Relaxed surfaces of TiGaAl2 (I4/mmm)

Miller indices refer to the conventional cell with roughly a = 3.8 Å, c = 8.6 Å. A slab's termination, or an adsorbate's site, needn't be the most stable one. Unless it was free, the lattice is the bulk crystal's, which may come from another functional.

A (112) slab (8 Al, 4 Ga and 4 Ti atoms), relaxed in RPBE:
16
Lattice="5.1814 0 0 0 5.446 0 0 0 21.65" pbc="T T F"
Ga 0.151 2.723 7.173
Al 2.6 1.315 7.339
Al 2.6 4.131 7.339
Ti 5.153 0 7.479
Ti 3.762 2.723 9.569
Ga 3.688 0 9.711
Al 1.148 1.362 9.661
Al 1.148 4.084 9.661
Ga 2.382 2.723 11.939
Al 4.921 1.361 11.989
Al 4.921 4.085 11.989
Ti 2.307 0 12.081
Ti 0.916 2.723 14.171
Al 3.47 1.408 14.311
Al 3.47 4.038 14.311
Ga 0.737 0 14.477

A (112) slab with H added as an adsorbate (16 Al, 8 Ga, 1 H and 8 Ti atoms), relaxed in RPBE with the first 16 atoms held:
33
Lattice="5.1814 5.446 0 -5.1814 5.446 0 0 0 21.65" pbc="T T F"
Ga 0.151 2.723 5.923
Ga 0.151 8.169 5.923
Al -2.582 4.131 6.089
Al 2.6 4.131 6.089
Al -2.582 6.761 6.089
Al 2.6 6.761 6.089
Ti -0.028 5.446 6.229
Ti 5.153 5.446 6.229
Ti -1.419 2.723 8.319
Ti -1.419 8.169 8.319
Al 1.148 1.362 8.411
Al 1.148 4.084 8.411
Al 1.148 6.808 8.411
Al 1.148 9.53 8.411
Ga -1.494 5.446 8.461
Ga 3.688 5.446 8.461
Al -0.253 1.361 10.743
Ga 2.362 2.721 10.701
Al -0.271 4.082 10.732
Al -0.273 6.808 10.708
Ga 2.383 8.158 10.688
Al -0.251 9.532 10.727
Ti -2.878 5.431 10.816
Ti 2.302 5.44 10.832
Ti 0.9 8.156 12.91
Ti 0.947 2.754 12.977
Al -1.724 6.824 13.027
Al -1.748 4.004 13.059
Al 3.468 4.015 13.063
Al 3.455 6.83 13.056
Ga -4.444 5.44 13.233
Ga 0.624 5.459 13.17
H 1.937 3.881 14.121

A (112) slab with N added as an adsorbate (16 Al, 8 Ga, 1 N and 8 Ti atoms), relaxed in RPBE with the first 16 atoms held:
33
Lattice="5.1814 5.446 0 -5.1814 5.446 0 0 0 21.65" pbc="T T F"
Ga 0.151 2.723 5.923
Ga 0.151 8.169 5.923
Al -2.582 4.131 6.089
Al 2.6 4.131 6.089
Al -2.582 6.761 6.089
Al 2.6 6.761 6.089
Ti -0.028 5.446 6.229
Ti 5.153 5.446 6.229
Ti -1.419 2.723 8.319
Ti -1.419 8.169 8.319
Al 1.148 1.362 8.411
Al 1.148 4.084 8.411
Al 1.148 6.808 8.411
Al 1.148 9.53 8.411
Ga -1.494 5.446 8.461
Ga 3.688 5.446 8.461
Al -0.294 1.341 10.716
Ga 2.337 2.723 10.653
Al -0.294 4.105 10.716
Al -0.27 6.825 10.717
Ga 2.408 8.169 10.693
Al -0.27 9.513 10.717
Ti -2.885 5.449 10.845
Ti 2.297 5.444 10.845
Ti 0.95 8.169 12.896
Ti 1.037 2.723 13.001
Al -1.75 4.036 13.087
Al 3.525 4.091 13.067
Al -1.656 6.801 13.067
Al 3.431 6.856 13.087
Ga -4.509 5.408 13.163
Ga 0.672 5.484 13.163
N -2.586 8.169 14.005

A (112) slab with N added as an adsorbate (16 Al, 8 Ga, 1 N and 8 Ti atoms), relaxed in RPBE with the first 16 atoms held:
33
Lattice="5.1814 5.446 0 -5.1814 5.446 0 0 0 21.65" pbc="T T F"
Ga 0.151 2.723 5.923
Ga 0.151 8.169 5.923
Al -2.582 4.131 6.089
Al 2.6 4.131 6.089
Al -2.582 6.761 6.089
Al 2.6 6.761 6.089
Ti -0.028 5.446 6.229
Ti 5.153 5.446 6.229
Ti -1.419 2.723 8.319
Ti -1.419 8.169 8.319
Al 1.148 1.362 8.411
Al 1.148 4.084 8.411
Al 1.148 6.808 8.411
Al 1.148 9.53 8.411
Ga -1.494 5.446 8.461
Ga 3.688 5.446 8.461
Al -0.299 1.366 10.709
Ga 2.371 2.737 10.673
Al -0.246 6.816 10.705
Ga 2.393 8.188 10.699
Al -0.272 4.094 10.783
Ti -2.885 5.486 10.813
Al -0.255 9.558 10.753
Ti 2.323 5.447 10.854
Ti 0.918 8.135 12.92
Ti 0.916 2.584 12.997
Al 3.485 3.98 13.031
Al -1.625 6.813 13.011
Al -1.841 4.069 13.103
Al 3.344 6.841 13.22
Ga 0.73 5.394 13.251
Ga -4.38 5.236 13.38
N -0.116 1.437 14.009
